Relaxed structures from a DFT study of an interstitial N2 molecule in amorphous InGaZnO4 of low density (5.53 g/cm³)

They can include metastable forms and reference structures, such as a clean host or a free molecule. Learned potentials proposed many of the starting structures, and made any amorphous part.

A periodic cell (Ga24In24N2O96Zn24), relaxed in r2SCAN:
170
Lattice="13.1285 0 0 0 13.1285 0 0 0 13.1285" pbc="T T T"
Ga 11.546 0.312 0.026
O 1.662 11.834 0.043
O 2.816 2.279 0.115
Zn 6.177 3.563 0.119
O 7.708 0.135 0.17
O 1.257 7.589 0.258
Zn 0.023 10.69 0.333
Zn 1.5 0.733 0.353
O 11.235 11.564 0.395
In 5.562 9.898 0.495
Ga 6.013 0.391 0.743
O 0.445 4.062 0.73
O 2.856 5.375 0.818
In 10.057 6.507 0.8
O 6.116 7.997 0.775
O 3.472 9.617 0.84
Zn 9.85 10.013 0.81
O 10.824 8.466 1.008
O 5.194 11.879 1.024
O 12.892 1.045 1.06
O 5.839 5.215 1.112
Zn 9.354 2.841 1.246
O 8.043 10.591 1.206
O 10.604 4.447 1.313
Zn 0.466 6.022 1.306
Ga 2.076 8.629 1.561
In 3.193 11.593 1.555
Zn 3.907 1.936 1.866
Zn 12.99 2.599 2.032
O 0.572 9.79 2.017
O 2.643 0.42 2.082
Ga 4.217 5.175 2.061
O 5.723 1.218 2.361
O 8.786 6.535 2.401
Zn 12.128 8.565 2.35
In 6.722 6.956 2.496
O 12.753 6.744 2.823
O 3.886 3.561 2.88
O 9.61 2.633 3.105
O 2.306 7.851 3.162
O 4.737 6.474 3.261
In 7.742 10.776 3.252
N 11.579 11.954 3.315
Zn 10.827 4.18 3.389
O 12.689 3.604 3.509
O 7.205 8.814 3.526
O 3.058 10.908 3.515
N 11.597 13.035 3.477
Zn 1.895 0.184 3.841
O 5.889 11.588 3.825
Ga 5.978 0.331 3.939
Zn 1.25 10.245 3.975
O 11.091 8.227 4.188
In 9.362 6.929 4.347
Ga 3.64 7.54 4.313
O 7.742 0.392 4.429
O 1.806 1.942 4.508
Ga 8.828 1.902 4.545
O 7.228 6.368 4.554
Ga 12.771 7.333 4.554
O 9.26 10.986 4.605
Ga 4.455 10.73 4.67
O 0.975 12.013 4.811
O 4.572 0.988 4.924
In 3.657 3.023 4.895
O 10.419 5.254 4.941
Ga 0.586 3.226 4.966
O 4.688 8.923 5.012
O 0.599 8.819 5.058
Ga 6.969 4.811 5.379
Zn 10.272 9.557 5.357
O 7.898 3.187 5.493
O 2.012 4.274 5.547
In 6.732 8.534 5.536
O 5.23 4.323 5.679
Zn 8.98 12.484 5.748
O 9.901 1.059 5.81
O 13.065 6.215 5.991
O 3.143 6.859 6.016
O 8.813 8.178 6.023
O 12.503 3.208 6.339
O 4.354 11.554 6.309
Ga 1.685 5.797 6.457
Ga 4.188 0.364 6.645
O 6.989 10.449 6.615
Ga 1.098 12.319 6.617
In 11.412 5.01 6.788
Zn 0.292 9.407 6.801
O 11.428 9.865 6.852
In 11.452 1.586 7.05
O 3.953 2.438 7.077
O 7.664 5.18 7.092
O 12.543 12.924 7.095
O 2.41 0.342 7.177
Ga 8.252 3.436 7.374
Ga 5.202 3.758 7.444
O 6.286 7.735 7.448
O 1.434 10.754 7.498
O 10.036 3.395 7.685
In 4.383 7.066 7.738
Ga 5.694 11.355 7.674
O 9.311 11.915 7.712
In 8.314 6.995 7.826
Zn 11.32 11.646 7.771
O 10.549 6.703 7.858
Ga 8.306 10.316 7.914
O 5.492 0.084 7.951
Zn 2.347 2.108 7.965
O 6.668 2.878 8.126
O 1.635 5.723 8.325
O 4.586 5.124 8.502
O 0.156 8.54 8.635
In 11.14 8.655 8.563
Zn 2.898 10.251 8.631
O 3.041 8.235 8.783
O 9.002 8.875 8.818
O 0.944 2.565 8.968
O 11.961 4.814 8.972
O 11.391 1.258 9.125
O 4.723 10.621 9.112
Ga 1.472 7.375 9.167
O 7.181 11.046 9.197
Zn 5.902 1.55 9.293
O 11.6 10.634 9.439
Zn 8.408 12.639 9.391
Ga 10.682 5.992 9.719
O 8.763 6.134 9.74
In 10.725 3.091 9.766
In 0.724 4.437 9.851
Zn 6.002 9.486 10.05
Zn 0.294 10.111 9.967
O 4.354 2.488 10.212
In 0.038 1.201 10.302
O 8.721 2.772 10.252
O 1.978 10.826 10.296
O 6.971 0.418 10.421
In 4.324 4.616 10.509
Zn 5.547 12.11 10.498
O 11.073 7.629 10.56
O 0.848 6.809 10.822
O 6.74 7.954 10.763
In 8.809 8.02 10.998
O 12.597 3.094 11.138
O 9.372 12.542 11.105
O 10.436 4.729 11.184
O 1.841 0.802 11.317
O 2.292 4.42 11.277
In 8.307 4.62 11.298
In 11.024 11.164 11.339
O 4.16 6.548 11.376
Ga 2.359 12.125 11.438
O 6.208 4.684 11.49
O 4.092 12.801 11.537
O 12.339 12.873 11.552
Ga 3.797 1.535 11.7
In 8.502 1.393 11.807
O 6.168 10.632 11.758
Ga 12.635 7.697 11.895
O 12.707 9.575 11.852
O 9.375 9.853 11.897
Zn 2.496 6.708 12.197
In 6.049 6.667 12.326
In 7.995 11.439 12.323
O 8.472 6.496 12.497
In 11.748 4.107 12.727
O 5.311 1.828 12.904
O 10.371 1.709 12.978
O 8.063 3.193 12.996
O 12.032 6.29 12.956
Ga 2.106 3.947 13.059

A periodic cell (Ga24In24N2O96Zn24), relaxed in HSE06:
170
Lattice="13.1285 0 0 0 13.1285 0 0 0 13.1285" pbc="T T T"
Ga 11.542 0.306 0.011
O 1.676 11.848 0.032
O 7.679 0.129 0.144
O 2.774 2.281 0.086
Zn 6.197 3.568 0.133
O 1.312 7.559 0.287
Zn 0.04 10.694 0.306
Zn 1.492 0.725 0.356
In 5.505 9.887 0.448
O 11.257 11.56 0.367
O 0.439 4.094 0.698
Ga 6.011 0.377 0.764
O 2.893 5.338 0.806
In 10.029 6.513 0.813
O 6.107 8.012 0.772
O 3.449 9.655 0.804
Zn 9.91 10.024 0.807
O 12.877 1.064 1.027
O 5.2 11.858 1.026
O 5.855 5.22 1.142
O 10.803 8.44 1.066
Zn 9.38 2.835 1.232
O 8.121 10.618 1.23
O 10.62 4.458 1.285
Zn 0.443 6.039 1.286
Ga 2.073 8.658 1.542
In 3.202 11.619 1.55
Zn 3.922 1.931 1.842
Zn 12.988 2.629 1.983
O 0.568 9.798 1.981
O 2.637 0.431 2.075
Ga 4.227 5.147 2.064
O 5.732 1.187 2.383
O 8.756 6.523 2.403
Zn 12.156 8.557 2.355
In 6.697 6.96 2.496
O 3.902 3.541 2.891
O 12.865 6.785 2.854
O 9.602 2.64 3.104
O 4.676 6.503 3.227
O 2.368 8.178 3.249
In 7.76 10.736 3.247
N 11.553 11.991 3.291
Zn 10.836 4.151 3.404
O 12.697 3.576 3.502
O 7.189 8.797 3.539
O 3.106 11.029 3.529
N 11.648 13.056 3.494
O 5.946 11.585 3.846
Zn 1.922 0.135 3.861
Ga 6.001 0.326 3.962
Zn 1.353 10.15 3.977
O 11.059 8.176 4.188
In 9.329 6.893 4.346
Ga 3.653 7.571 4.331
O 7.751 0.419 4.466
O 1.813 1.904 4.54
O 7.193 6.344 4.533
Ga 8.839 1.914 4.554
Ga 12.729 7.324 4.59
O 9.25 10.969 4.614
Ga 4.494 10.746 4.667
O 0.99 11.946 4.817
In 3.654 2.994 4.896
O 10.428 5.253 4.936
O 4.601 0.987 4.95
Ga 0.59 3.198 4.957
O 4.705 8.942 5.034
O 0.534 8.814 5.087
Zn 10.263 9.527 5.346
Ga 6.946 4.803 5.381
O 7.905 3.201 5.492
O 2.009 4.257 5.533
In 6.733 8.535 5.55
O 5.217 4.299 5.682
Zn 8.987 12.49 5.737
O 9.924 1.066 5.802
O 13.056 6.182 5.993
O 3.138 6.848 6.008
O 8.793 8.138 6.012
O 12.497 3.193 6.325
O 4.38 11.556 6.31
Ga 1.679 5.777 6.443
O 6.984 10.426 6.644
Ga 1.09 12.291 6.608
Ga 4.194 0.353 6.655
In 11.405 4.994 6.785
Zn 0.269 9.425 6.816
O 11.393 9.854 6.861
In 11.465 1.574 7.042
O 3.939 2.43 7.088
O 7.659 5.189 7.079
O 12.538 12.912 7.086
O 2.41 0.312 7.158
Ga 8.245 3.452 7.364
Ga 5.18 3.75 7.447
O 6.269 7.705 7.437
O 1.414 10.753 7.539
O 10.024 3.407 7.687
In 4.372 7.051 7.731
Ga 5.69 11.349 7.687
O 9.301 11.92 7.715
In 8.301 6.992 7.825
Zn 11.31 11.638 7.77
Zn 2.31 2.064 7.932
O 10.539 6.695 7.853
Ga 8.307 10.326 7.927
O 5.479 0.076 7.976
O 6.663 2.893 8.118
O 1.619 5.72 8.312
O 4.575 5.12 8.507
O 0.134 8.529 8.64
In 11.124 8.649 8.556
Zn 2.896 10.232 8.658
O 3.03 8.21 8.767
O 8.992 8.87 8.807
O 0.952 2.562 8.98
O 11.959 4.814 8.966
O 11.411 1.289 9.11
O 4.726 10.612 9.118
Ga 1.454 7.368 9.15
O 7.179 11.051 9.205
Zn 5.905 1.566 9.291
O 11.588 10.626 9.44
Zn 8.399 12.639 9.404
Ga 10.663 5.988 9.692
O 8.749 6.139 9.736
In 10.72 3.097 9.752
In 0.725 4.426 9.825
Zn 0.289 10.115 9.955
Zn 6.019 9.5 10.063
In 0.03 1.222 10.315
O 4.384 2.513 10.261
O 8.738 2.773 10.273
O 1.978 10.809 10.32
O 6.973 0.44 10.42
In 4.339 4.63 10.516
O 11.058 7.621 10.536
Zn 5.56 12.126 10.509
O 0.848 6.833 10.817
O 6.751 7.971 10.793
In 8.81 8.017 10.998
O 12.587 3.116 11.134
O 9.355 12.52 11.118
O 10.43 4.738 11.159
O 1.836 0.791 11.281
O 2.286 4.455 11.259
In 8.31 4.615 11.301
In 11.014 11.169 11.324
O 4.183 6.546 11.383
Ga 2.364 12.133 11.427
O 6.22 4.7 11.508
O 4.092 12.815 11.536
O 12.315 12.884 11.526
Ga 3.793 1.541 11.714
In 8.502 1.383 11.809
Ga 12.598 7.699 11.834
O 12.697 9.564 11.84
O 6.185 10.647 11.768
O 9.386 9.843 11.896
Zn 2.502 6.699 12.178
In 6.06 6.673 12.332
In 8.011 11.42 12.364
O 8.487 6.495 12.488
In 11.757 4.179 12.692
O 12.02 6.329 12.945
O 10.332 1.66 12.988
O 5.261 1.838 12.987
O 8.068 3.189 12.988
Ga 2.101 3.955 13.034
